Relaxed structures: amorphous SiO2/HfO2 with an oxide layer of 50% Sr and 50% U

Each slab has the added oxide between SiO2 below and HfO2 above. Learned potentials melted, quenched and relaxed it. DFT then relaxed only its middle, for up to 12 steps.

A slab (Hf24O112Si24Sr4U4), relaxed in r2SCAN:
168
Lattice="10.5 0 0 0 10.5 0 0 0 30" pbc="T T F"
O 3.78 10.468 5.298
O 1.109 0.936 5.377
O 9.047 0.356 5.587
O 6.567 9.819 5.557
O 8.426 7.992 5.715
Si 2.573 0.771 6.058
Si 8.095 9.594 6.089
Si 10.237 1.318 6.212
O 10.096 2.97 6.222
O 6.473 6.124 6.214
Si 5.128 10.182 6.222
O 3.135 2.263 6.396
O 8.878 5.301 6.461
Si 7.968 6.648 6.571
O 5.051 3.951 6.741
O 5.435 1.147 6.904
O 4.681 8.892 7.107
Si 4.541 2.48 7.192
Si 9.962 4.317 7.184
Si 5.628 5.337 7.364
O 0.673 5.413 7.464
O 2.347 10.496 7.493
O 8.275 9.634 7.702
O 10.433 0.871 7.766
O 2.32 7.533 7.882
O 4.578 6.407 7.972
O 7.896 7.128 8.14
Si 3.906 7.888 8.121
O 10.276 7.886 8.345
Si 0.96 6.769 8.357
Si 1.273 0.52 8.597
O 9.624 3.639 8.631
O 6.603 4.826 8.563
Si 8.754 8.41 8.653
O 4.354 2.448 8.799
O 1.844 1.949 9.066
O 2.72 4.377 9.517
O 4.083 8.479 9.622
O 7.538 2.564 9.712
Si 3.037 2.809 9.675
O 1.222 6.44 9.925
Si 9.035 3.207 10.04
Si 6.917 4.083 9.963
O 0.634 10.404 9.991
O 8.493 8.492 10.223
O 8.354 4.593 10.635
Si 2.204 5.393 10.661
O 6.166 9.661 10.74
O 10.107 2.314 10.844
Si 4.603 9.223 10.951
O 8.629 0.339 11.125
Si 10.233 0.713 11.147
O 5.745 4.059 11.068
O 3.773 0.074 11.205
Si 7.71 9.525 11.163
O 3.112 2.529 11.258
O 3.512 6.056 11.384
O 1.324 4.676 11.786
Si 3.677 1.353 12.206
O 4.395 8.322 12.298
O 0.334 0.372 12.595
O 5.172 1.891 12.608
Si 5.845 3.431 12.593
O 7.746 9.077 12.713
O 6.356 6.766 13.179
O 7.22 3.207 13.291
U 4.346 6.429 13.254
O 4.815 4.459 13.39
Si 1.159 4.806 13.395
O 2.852 1.05 13.53
O 0.005 5.788 13.82
O 2.512 5.834 13.814
Si 7.236 8.004 13.858
O 1.14 3.329 13.998
Sr 0.271 8.181 13.979
Sr 7.006 0.962 14.069
Hf 1.015 1.345 14.304
O 8.504 7.51 14.615
O 9.418 1.467 14.731
O 6.23 8.908 14.753
O 3.464 8.661 15.373
O 0.868 10.166 15.492
O 4.706 6.375 15.735
Sr 9.333 5.629 15.865
O 4.885 0.585 15.955
Si 9.015 1.932 16.201
O 7.42 2.286 16.227
O 1.863 2.02 16.338
O 1.856 4.806 16.417
O 10.471 7.676 16.403
U 4.895 8.721 16.488
O 4.484 3.443 16.605
O 9.889 3.195 16.71
O 9.191 0.659 17.242
U 3.688 1.456 17.192
U 3.568 5.514 17.189
Hf 0.114 9.361 17.156
Hf 6.402 3.435 17.518
O 7.781 4.837 17.581
O 6.28 8.668 17.696
Hf 1.076 3.427 17.767
O 3.736 7.428 18.058
O 3.829 10.029 18.102
O 5.277 5.047 18.444
O 5.385 1.867 18.474
O 1.447 9.009 18.578
O 2.607 2.165 18.734
O 10.488 5.026 18.715
O 2.552 5 18.808
O 9.365 9.342 18.999
O 0.097 2.106 19.136
Hf 8.943 0.867 19.309
O 7.641 2.808 19.258
Hf 8.613 4.623 19.441
Hf 3.316 8.828 19.753
O 7.262 5.892 20.175
O 7.329 0.381 20.319
Sr 7.196 8.452 20.337
Hf 5.805 1.65 20.449
Hf 5.381 5.479 20.401
O 1.955 7.37 20.446
Hf 0.398 8.847 20.371
Hf 1.044 5.42 20.482
Hf 1.416 1.734 20.617
O 2.089 10.272 20.606
O 4.632 0.137 20.832
O 1.891 3.656 20.841
O 4.678 7.343 20.754
O 10.088 0.318 20.924
O 4.949 3.581 20.904
O 9.881 7.139 20.875
O 9.745 4.014 20.969
O 0.636 1.939 22.55
O 0.639 5.435 22.548
O 0.638 8.936 22.549
O 5.889 1.939 22.555
O 5.888 5.441 22.556
O 5.891 8.936 22.554
O 8.609 1.94 22.743
O 8.611 5.443 22.743
O 8.613 8.94 22.744
O 3.363 1.942 22.752
O 3.362 5.442 22.75
O 3.361 8.943 22.752
Hf 4.477 0.192 23.043
Hf 9.726 0.192 23.031
Hf 4.478 3.693 23.04
Hf 9.726 3.691 23.029
Hf 4.475 7.194 23.042
Hf 9.727 7.191 23.03
Hf 1.89 1.94 24.136
Hf 7.143 1.938 24.137
Hf 1.889 5.439 24.136
Hf 7.145 5.441 24.137
Hf 1.888 8.94 24.137
Hf 7.145 8.937 24.137
O 0.597 0.19 24.505
O 5.851 0.19 24.512
O 0.596 3.691 24.504
O 5.85 3.693 24.512
O 0.596 7.191 24.505
O 5.849 7.195 24.512
O 3.037 0.192 24.567
O 8.292 0.19 24.559
O 3.038 3.691 24.564
O 8.29 3.691 24.556
O 3.035 7.191 24.565
O 8.293 7.189 24.56

A slab (Hf24O112Si24Sr4U4), relaxed in r2SCAN:
168
Lattice="10.5 0 0 0 10.5 0 0 0 30" pbc="T T F"
O 0.8 4.905 5.302
O 2.121 7.28 5.286
O 0.813 2.128 5.647
O 3.674 9.359 5.591
O 4.831 1.484 5.696
O 10.127 7.461 5.657
O 3.021 3.514 5.763
Si 0.868 6.426 5.87
O 6.137 9.443 5.926
Si 1.425 3.586 6.051
O 0.05 10.174 6.06
Si 4.831 10.38 6.17
Si 3.241 7.932 6.258
O 5.405 4.219 6.436
O 4.287 6.705 6.442
Si 4.372 2.923 6.451
Si 9.913 8.779 6.611
O 6.742 6.724 6.679
Si 0.687 0.964 6.797
O 8.355 8.876 6.84
Si 6.857 8.357 6.923
Si 5.452 5.758 7.049
O 2.126 0.716 7.54
O 1.055 6.288 7.488
O 1.073 3.748 7.626
O 2.691 8.242 7.775
O 4.603 10.493 7.762
O 10.264 1.556 8.021
O 4.023 2.496 7.994
O 0.096 8.623 8.073
Si 3.498 0.993 8.392
Si 1.317 7.613 8.378
O 6.269 8.581 8.408
O 5.309 5.519 8.656
Si 0.381 2.865 8.78
O 9.821 3.644 9.644
O 1.651 2.548 9.781
Si 6.524 9.058 9.909
O 7.332 10.466 9.859
O 3.494 0.769 9.972
O 1.149 7.299 9.971
Si 4.695 5.418 10.143
O 3.534 6.527 10.347
O 3.998 3.956 10.376
O 8.041 5.129 10.515
O 7.349 7.815 10.584
O 5.133 9.316 10.697
Si 2.496 3.498 10.779
O 8.015 2.365 10.876
Si 8.861 3.777 10.958
O 1.64 4.868 11.007
Si 2.082 6.461 11.046
Si 3.812 10.153 11.105
Si 7.763 0.809 11.198
O 5.749 5.798 11.308
Si 7.293 6.339 11.289
O 2.659 9.123 11.413
Sr 0.365 9.047 11.945
O 8.903 10.376 11.896
O 6.575 0.636 12.303
O 2.526 2.82 12.258
O 9.519 3.97 12.392
O 3.881 0.513 12.54
O 1.843 6.851 12.583
O 7.99 6.548 12.725
O 1.294 0.652 13.192
Si 2.697 1.453 13.159
O 6.091 8.562 13.245
Sr 0.902 4.537 13.573
Sr 3.664 8.37 13.662
U 7.374 9.826 13.752
O 8.378 0.986 14.29
O 10.143 9.482 14.393
O 2.963 2.029 14.649
O 6.394 5.377 14.659
U 8.103 5.871 14.76
O 9.911 6.117 14.786
U 10.366 0.728 14.976
O 0.09 2.541 15.126
O 8.092 8.055 15.19
O 6.108 10.314 15.242
O 3.195 9.876 15.698
O 3.559 7.266 16.237
Hf 2.946 1.475 16.547
O 8.635 10.36 16.609
O 1.129 0.629 16.814
Si 3.576 8.789 16.823
O 1.212 5.422 16.936
O 4.866 1.402 17.017
O 9.287 4.383 17.014
O 7.628 6.397 16.997
Hf 6.588 0.17 17.122
O 0.26 8.666 17.137
O 5.257 5.099 17.285
Hf 3.146 5.531 17.321
U 8.896 8.382 17.258
O 7.241 2.136 17.407
O 3.309 3.417 17.359
O 4.955 9.283 17.548
Hf 5.433 3.126 17.944
Si 10.454 5.104 17.908
Si 6.596 5.737 18.036
O 7.283 8.854 18.046
O 2.673 8.896 18.188
Hf 8.8 2.969 18.448
O 9.913 1.239 18.709
O 7.138 4.347 18.696
O 9.888 6.478 18.708
Hf 1.008 10.005 18.735
O 2.684 0.83 18.868
O 0.153 3.937 19.041
O 2.877 5.915 19.143
O 6.064 6.775 19.108
O 6.031 0.454 19.172
Hf 4.207 10.055 19.378
O 9.558 9.225 19.494
O 4.976 2.89 19.818
O 1.273 8.354 20.204
O 8.112 2.336 20.305
Sr 2.283 2.818 20.278
Hf 9.359 0.61 20.507
O 4.292 8.39 20.484
Hf 9.93 7.311 20.578
Hf 6.201 1.589 20.817
Hf 2.669 7.005 20.777
O 0.782 0.442 20.947
Hf 5.967 7.275 20.973
O 7.983 6.905 21.077
O 7.611 0.001 21.236
O 4.468 0.503 21.176
O 0.883 5.977 21.166
O 4.472 5.931 21.252
O 2.63 3.818 22.737
O 6.127 3.82 22.739
O 9.629 3.814 22.741
O 2.629 9.066 22.753
O 6.127 9.067 22.753
O 9.628 9.063 22.752
O 2.629 1.092 22.94
O 6.132 1.092 22.942
O 9.63 1.087 22.945
O 2.628 6.344 22.938
O 6.134 6.344 22.943
O 9.631 6.342 22.939
Hf 0.879 5.229 23.223
Hf 4.38 5.232 23.223
Hf 7.882 5.23 23.226
Hf 0.881 10.478 23.236
Hf 4.38 10.479 23.236
Hf 7.878 10.477 23.238
Hf 2.631 2.568 24.322
Hf 6.13 2.568 24.323
Hf 9.63 2.563 24.325
Hf 2.63 7.811 24.332
Hf 6.132 7.813 24.334
Hf 9.631 7.81 24.332
O 0.882 3.858 24.694
O 4.376 3.86 24.694
O 7.876 3.857 24.696
O 0.88 9.105 24.708
O 4.378 9.105 24.708
O 7.875 9.104 24.71
O 0.88 1.42 24.755
O 4.38 1.421 24.753
O 7.88 1.419 24.758
O 0.879 6.664 24.754
O 4.38 6.665 24.752
O 7.885 6.664 24.756

A slab (Hf24O112Si24Sr4U4), relaxed in r2SCAN:
168
Lattice="10.5 0 0 0 10.5 0 0 0 30" pbc="T T F"
O 8.537 1.519 5.376
O 7.627 9.33 5.412
O 7.318 6.586 5.478
O 9.685 7.836 5.608
O 0.241 3.421 5.719
O 8.149 4.062 5.651
O 1.026 5.926 5.882
Si 9.214 2.897 6.035
O 5.529 4.662 6.023
Si 8.112 7.9 6.043
Si 7.677 0.293 6.107
Si 7.079 5.138 6.213
O 2.837 4.144 6.27
O 6.146 0.677 6.54
Si 1.261 4.443 6.52
Si 0.442 7.311 6.461
O 1.574 8.473 6.727
Si 4.309 4.074 6.949
O 4.557 2.524 7.261
O 8.451 0.153 7.525
O 9.367 2.627 7.633
O 7.882 7.853 7.663
O 7.405 5.312 7.804
Si 5.653 1.527 7.86
O 10.353 6.924 7.912
O 3.285 7.091 8.024
O 0.984 4.418 8.14
Si 2.449 8.462 8.11
Si 8.473 1.536 8.393
O 4.376 4.827 8.383
O 7.002 2.208 8.463
O 3.362 9.729 8.458
Si 7.291 6.694 8.652
O 5.745 7.101 8.801
Si 4.351 6.326 8.959
O 5.282 0.618 9.13
Si 0.137 7.486 9.444
O 1.527 8.291 9.41
Si 0.218 4.491 9.604
Si 3.87 0.11 9.687
O 9.037 0.973 9.801
O 3.015 1.486 9.82
O 9.089 4.248 9.932
O 8.174 6.664 10.016
O 9.761 8.768 10.106
O 0.381 6.04 10.196
O 0.961 3.258 10.364
O 4.065 6.122 10.539
Si 9.9 10.366 10.626
O 0.872 0.55 10.701
Si 1.766 1.907 10.744
Si 8.125 5.211 10.86
O 6.499 5.155 11.01
O 3.924 9.643 10.973
Si 5.169 5.95 11.742
O 5.469 7.583 12.099
O 6.243 10.044 12.104
O 9.386 10.277 12.142
O 2.441 2.218 12.188
Si 4.904 9.172 12.213
O 8.794 5.352 12.297
Sr 7.922 8.366 12.415
O 4.854 5.2 13.078
O 7.948 1.968 13.3
O 1.821 4.615 13.356
Si 1.859 3.006 13.474
O 4.207 9.553 13.621
O 0.352 2.5 13.705
Sr 5.637 1.154 13.76
Si 8.739 5.575 13.942
U 9.346 1.012 14.007
O 2.142 7.242 14.017
O 7.667 6.729 14.197
Si 1.384 5.891 14.271
O 10.267 6.022 14.271
O 7.644 10.046 14.577
O 2.884 2.589 14.686
O 8.315 4.23 14.742
O 0.092 10.352 14.734
Sr 5.473 6.238 15.083
Sr 2.299 9.275 15.053
O 1.839 5.43 15.853
O 8.539 1.508 16.122
O 1.117 1.915 16.535
Hf 8.347 3.504 16.56
O 6.009 8.368 16.565
U 7.464 9.931 16.611
O 5.991 0.763 16.675
U 2.499 3.049 16.744
O 3.989 4.17 16.733
O 8.82 8.475 16.718
O 3.651 7.179 16.91
O 9.997 4.436 17.003
Si 2.14 6.541 17.048
O 1.114 7.795 17.06
O 6.697 4.492 17.152
O 3.559 1.043 17.381
Hf 5.14 7.939 18.308
Hf 10.059 8.399 18.282
O 1.808 5.641 18.412
O 8.904 10.287 18.472
O 6.407 2.583 18.736
O 9.065 2.799 18.678
Hf 5.481 4.636 18.747
O 6.667 6.521 18.722
O 6.392 9.743 18.68
U 4.964 1.038 18.755
O 1.218 2.854 18.849
O 0.925 9.959 18.8
O 3.97 3.021 18.868
Hf 10.337 4.601 18.937
O 9.62 6.502 18.858
O 3.884 9.411 19.066
Hf 10.296 1.191 19.15
O 4.26 6.333 19.255
Hf 7.949 6.549 20.237
O 9.025 8.362 20.206
Hf 7.737 2.853 20.296
Hf 2.313 9.849 20.257
Hf 7.696 9.866 20.294
O 3.62 1.052 20.408
Hf 2.577 2.897 20.4
O 8.843 4.626 20.382
Hf 2.587 6.079 20.358
O 8.928 1.121 20.633
O 6.358 4.488 20.589
O 6.305 1.029 20.656
O 1.09 4.633 20.735
O 1.653 7.991 20.664
O 1.118 1.089 20.771
O 6.503 8.141 20.789
O 3.626 4.499 20.881
O 2.303 2.821 22.421
O 7.55 2.826 22.401
O 2.301 6.326 22.424
O 7.548 6.33 22.403
O 2.302 9.828 22.422
O 7.548 9.837 22.399
O 5.021 2.828 22.605
O 10.275 2.823 22.608
O 5.019 6.33 22.601
O 10.276 6.327 22.611
O 5.019 9.829 22.602
O 10.275 9.826 22.607
Hf 0.893 1.075 22.903
Hf 6.138 1.079 22.883
Hf 0.89 4.575 22.906
Hf 6.137 4.58 22.884
Hf 0.891 8.077 22.905
Hf 6.136 8.081 22.882
Hf 3.557 2.825 24.003
Hf 8.798 2.824 23.989
Hf 3.557 6.327 24.003
Hf 8.798 6.328 23.99
Hf 3.557 9.827 24.004
Hf 8.799 9.828 23.988
O 2.262 1.079 24.38
O 4.706 1.076 24.421
O 7.506 1.084 24.36
O 9.948 1.074 24.422
O 2.26 4.576 24.38
O 4.705 4.579 24.418
O 7.505 4.581 24.357
O 9.944 4.574 24.421
O 2.262 8.079 24.38
O 4.706 8.077 24.42
O 7.506 8.086 24.353
O 9.946 8.078 24.423

A slab (Hf24O112Si24Sr4U4), relaxed in r2SCAN:
168
Lattice="10.5 0 0 0 10.5 0 0 0 30" pbc="T T F"
O 0.289 7.352 5.406
O 8.168 8.371 5.405
O 5.524 9.154 5.536
O 7.539 0.433 5.565
O 8.546 5.795 5.614
O 2.95 8.216 5.611
O 7.878 3.098 5.94
Si 9.219 7.242 5.939
Si 7.068 9.426 6.006
O 3.415 0.221 6.267
O 9.895 1.526 6.333
O 10.325 4.081 6.311
Si 1.636 7.568 6.333
Si 4.06 9.236 6.266
Si 8.265 1.59 6.442
Si 8.732 4.411 6.433
O 1.94 2.366 6.46
Si 0.412 2.685 6.876
O 2.099 6.208 7.105
Si 2.875 1.327 7.311
O 1.203 8.597 7.522
O 9.375 7.399 7.557
O 7.112 9.356 7.638
O 4.313 8.902 7.817
O 7.849 1.303 8.02
O 4.19 2.051 7.956
O 8.316 4.594 7.977
Si 10.303 8.498 8.32
O 9.588 9.929 8.27
O 1.874 0.763 8.501
O 0.317 2.795 8.505
O 5.764 4.244 8.506
O 3.12 4.274 8.531
Si 2.657 5.803 8.58
Si 8.041 10.284 8.606
Si 4.426 3.384 8.859
O 3.954 6.67 9.036
Si 7.233 4.465 9.164
Si 4.265 8.236 9.242
Si 1.076 1.8 9.517
O 1.421 5.894 9.675
O 7.126 5.88 9.935
O 0.073 8.087 9.872
O 5.629 8.451 10.049
O 3.122 9.04 10.056
O 7.716 9.985 10.154
O 7.638 3.334 10.279
O 4.621 2.919 10.361
O 0.096 0.917 10.461
O 1.925 2.701 10.582
Si 0.72 6.87 10.786
Si 6.774 8.985 11.006
Si 6.806 6.123 11.514
O 7.553 7.675 11.645
Si 2.656 8.823 11.567
O 2.002 7.367 11.697
O 4.396 0.831 11.928
Si 4.716 2.416 11.865
Si 7.622 3.356 11.929
O 10.091 6.615 11.921
Si 0.44 0.559 11.995
O 5.329 6.205 12.006
O 1.627 9.948 12.064
Si 1.919 3.099 12.189
O 7.69 4.973 12.299
O 6.168 2.784 12.425
O 6.351 9.752 12.353
O 3.861 8.88 12.636
O 8.815 2.677 12.734
O 3.503 3.113 12.695
O 1.387 4.484 12.711
O 9.693 10.355 12.728
O 1.074 1.816 12.822
Si 4.881 10.137 12.911
U 9.214 8.215 13.316
Sr 3.752 5.772 13.71
Sr 9.822 4.681 13.902
O 0.348 8.132 14.222
O 8.373 6.72 14.336
O 4.755 10.444 14.454
O 8.194 9.383 14.567
O 7.112 1.333 14.663
U 9.016 1.137 14.804
Sr 2.196 9.659 14.858
O 5.837 5.045 15.049
O 0.247 0.67 15.312
O 3.246 7.536 15.418
O 9.065 2.948 15.563
O 5.875 8.227 15.571
Hf 6.83 6.461 15.809
Hf 6.292 10.218 15.895
Sr 6.679 3.205 16.434
O 8.129 0.238 16.803
O 5.255 1.238 16.78
O 1.483 5.188 16.889
O 8.108 5.629 17.044
Hf 4.188 7.977 16.999
O 2.619 9.648 17.273
O 5.472 6.445 17.476
O 5.616 9.403 17.721
O 10.486 9.491 18.394
Hf 4.983 0.555 18.644
O 3.13 1.555 18.648
O 10.234 6.732 18.643
O 3.168 6.952 18.552
O 10.357 1.457 18.692
O 10.169 4.139 18.675
O 3.377 4.267 18.714
U 1.45 5.404 18.695
Hf 8.655 0.296 18.795
O 6.869 1.464 18.834
O 6.68 4.354 18.841
U 1.621 0.027 18.86
Hf 8.592 5.339 18.985
Hf 4.947 5.421 19.156
O 3.706 9.64 19.58
O 8.442 9.19 19.867
Hf 9.975 8.031 20.196
Hf 3.275 2.82 20.306
Hf 6.758 2.823 20.348
Hf 10.228 2.751 20.281
O 1.5 3.847 20.381
Hf 3.145 7.931 20.371
O 1.357 9.037 20.408
O 8.512 3.859 20.5
O 4.973 1.395 20.62
O 4.984 3.912 20.632
O 1.565 6.476 20.593
O 8.642 6.532 20.64
O 1.531 1.284 20.682
O 8.606 1.347 20.678
O 4.794 6.693 20.66
O 3.242 2.489 22.378
O 6.738 2.486 22.376
O 10.241 2.484 22.376
O 3.234 7.738 22.372
O 6.741 7.735 22.374
O 10.243 7.735 22.374
O 3.239 5.211 22.567
O 6.741 5.21 22.568
O 10.241 5.206 22.563
O 3.241 10.463 22.569
O 6.74 10.459 22.566
O 10.241 10.459 22.565
Hf 1.491 1.079 22.859
Hf 4.991 1.08 22.86
Hf 8.491 1.077 22.858
Hf 1.489 6.329 22.856
Hf 4.99 6.327 22.855
Hf 8.492 6.326 22.857
Hf 3.24 3.744 23.96
Hf 6.74 3.742 23.959
Hf 10.241 3.742 23.958
Hf 3.239 8.992 23.956
Hf 6.74 8.992 23.956
Hf 10.241 8.991 23.957
O 1.491 2.451 24.332
O 4.991 2.452 24.333
O 8.49 2.45 24.328
O 1.49 7.7 24.33
O 4.986 7.702 24.323
O 8.492 7.7 24.326
O 1.488 4.893 24.385
O 4.99 4.894 24.386
O 8.492 4.893 24.386
O 1.489 10.143 24.386
O 4.991 10.142 24.386
O 8.489 10.141 24.385

A slab (Hf24O112Si24Sr4U4), relaxed in r2SCAN:
168
Lattice="10.5 0 0 0 10.5 0 0 0 30" pbc="T T F"
O 8.62 4.161 5.254
O 5.714 4.137 5.446
O 0.747 5.16 5.412
O 2.702 7.331 5.539
O 5.277 7.773 5.726
O 3.892 2.138 5.874
Si 7.195 4.681 5.924
O 7.341 6.293 5.863
Si 10.064 4.243 6.074
Si 2.022 5.938 6.129
O 3.81 9.864 6.051
O 3.202 4.806 6.162
Si 4.367 3.67 6.297
Si 3.845 8.242 6.294
O 0.061 2.708 6.423
O 7.486 8.92 6.512
Si 6.628 7.547 6.58
O 9.301 0.423 6.692
Si 3.911 0.792 6.832
Si 8.727 9.537 7.343
O 9.757 8.275 7.425
Si 9.943 1.676 7.547
O 7.202 4.192 7.462
O 9.688 4.899 7.525
O 1.394 6.51 7.511
O 2.667 0.768 7.843
O 5.21 1.019 7.828
O 4.679 3.568 7.886
O 3.847 7.892 7.898
O 6.277 7.185 8.147
Si 0.535 7.675 8.232
Si 8.517 4.153 8.382
O 8.979 2.593 8.499
O 1.433 8.998 8.476
O 0.371 0.977 8.678
Si 5.148 2.332 8.815
O 8.257 10.079 8.794
Si 1.675 0.043 8.88
Si 4.896 7.31 9.004
O 6.516 2.535 9.634
O 0.072 7.066 9.67
O 4.406 5.993 9.755
O 3.931 2.261 9.901
O 8.106 4.619 9.875
O 5.055 8.509 10.087
Si 8.63 9.793 10.346
O 2.328 0.165 10.352
O 10.274 9.565 10.642
Si 7.051 3.65 10.698
O 8.38 8.203 10.785
Si 9.999 7.92 10.904
Si 3.434 1.234 11.029
Si 4.396 5.258 11.24
O 4.764 0.33 11.305
O 5.797 4.416 11.3
O 8.095 0.412 11.35
Si 4.875 9.248 11.486
O 3.067 4.529 11.603
O 7.883 2.965 11.899
O 0.21 7.543 12.268
O 3.535 8.752 12.345
O 2.711 1.646 12.371
Si 8.57 1.591 12.406
O 4.718 6.434 12.358
O 6.154 8.975 12.438
O 10.126 1.666 12.652
Sr 1.138 10.286 12.694
Sr 1.553 3.634 13.122
Si 3.791 7.388 13.238
O 2.382 6.707 13.607
O 7.735 1.154 13.807
Si 0.775 7.096 13.784
O 0.091 5.725 14.208
O 8.28 8.597 14.186
U 6.68 9.444 14.379
O 4.605 7.782 14.612
O 0.793 8.487 14.613
O 6.722 5.957 14.712
O 5.266 0.044 14.753
O 2.867 2.506 15.246
Si 8.031 1.621 15.407
O 9.191 2.65 15.535
O 4.848 4.133 15.722
Sr 8.941 4.978 15.767
O 8.159 0.073 15.997
U 5.471 6.217 16.024
O 6.602 2.075 16.087
U 4.486 2.228 16.131
O 7.019 8.272 16.429
Sr 2.177 8.666 16.644
O 10.138 7.071 16.934
U 8.942 8.709 16.873
O 3.658 0.641 16.983
O 3.757 6.453 16.956
O 7.042 5.684 17.193
O 10.457 9.863 17.276
O 5.222 2.109 18.579
O 1.768 2.025 18.749
O 1.778 7.355 18.749
O 8.317 9.808 18.703
O 8.801 1.84 18.804
O 8.913 4.768 18.827
O 1.749 4.862 18.824
O 5.333 7.301 18.835
O 8.678 7.32 18.842
O 5.181 4.82 18.872
O 1.917 10.012 18.863
O 5.284 10.096 18.938
Hf 3.531 0.812 19.14
Hf 0.131 0.863 19.051
Hf 6.949 0.865 19.149
Hf 0.031 6.137 19.118
Hf 3.508 6.123 19.12
Hf 6.987 6.078 19.194
Hf 8.809 3.403 20.298
Hf 1.771 3.478 20.307
Hf 5.225 3.466 20.323
Hf 1.784 8.681 20.365
Hf 5.274 8.683 20.373
Hf 8.685 8.688 20.405
O 0.052 2.325 20.543
O 3.533 2.317 20.54
O 6.968 2.331 20.508
O -0.001 7.579 20.56
O 3.514 7.56 20.576
O 7.007 7.57 20.705
O 10.454 10.121 20.663
O 3.483 4.847 20.794
O 7.037 4.806 20.779
O 0.045 4.868 20.794
O 3.517 10.083 20.833
O 7.047 10.154 20.83
O 1.761 3.703 22.469
O 5.26 3.708 22.466
O 8.768 3.703 22.468
O 1.764 8.952 22.476
O 5.263 8.957 22.474
O 8.772 8.952 22.477
O 1.76 0.98 22.672
O 5.262 0.982 22.666
O 8.764 0.979 22.67
O 1.763 6.231 22.669
O 5.264 6.235 22.661
O 8.765 6.232 22.666
Hf 3.513 5.12 22.95
Hf 7.013 5.121 22.949
Hf 0.014 5.118 22.954
Hf 0.014 10.367 22.962
Hf 3.51 10.369 22.959
Hf 7.012 10.37 22.958
Hf 1.761 2.458 24.056
Hf 5.261 2.458 24.05
Hf 8.762 2.455 24.055
Hf 1.764 7.703 24.061
Hf 5.265 7.705 24.056
Hf 8.767 7.702 24.06
O 0.011 3.751 24.43
O 3.51 3.753 24.425
O 7.01 3.752 24.42
O 0.017 8.999 24.439
O 3.512 9.001 24.433
O 7.015 9.001 24.43
O 0.01 1.31 24.485
O 3.512 1.312 24.481
O 7.01 1.312 24.479
O 0.013 6.557 24.482
O 3.517 6.558 24.478
O 7.014 6.559 24.477
